Relaxed crystal structures

LaHf2F11 (Ibam), relaxed in r2SCAN:
{"group": "Ibam", "cell": {"a": 7.76, "b": 10.089, "c": 11.146}, "sites": [["La", "4a", 0, 0, 0.25], ["Hf", "8j", 0.1314, 0.3196, 0], ["F", "4d", 0.5, 0, 0], ["F", "8j", 0.1314, 0.7196, 0], ["F", "16k", 0.1022, 0.1879, 0.1351], ["F", "16k", 0.238, 0.0768, 0.3732]]}

In2HfF6 (P-3m1), relaxed in r2SCAN:
{"group": "P-3m1", "cell": {"a": 5.777, "c": 6.576}, "sites": [["In", "2d", "1/3", "2/3", 0.4127], ["Hf", "1a", 0, 0, 0], ["F", "6i", 0.1625, 0.8375, 0.1778]]}

Tl2HfF6 (P-3m1), relaxed in r2SCAN:
{"group": "P-3m1", "cell": {"a": 6.101, "c": 4.807}, "sites": [["Tl", "2d", "1/3", "2/3", 0.6667], ["Hf", "1a", 0, 0, 0], ["F", "6i", 0.1575, 0.8425, 0.2326]]}
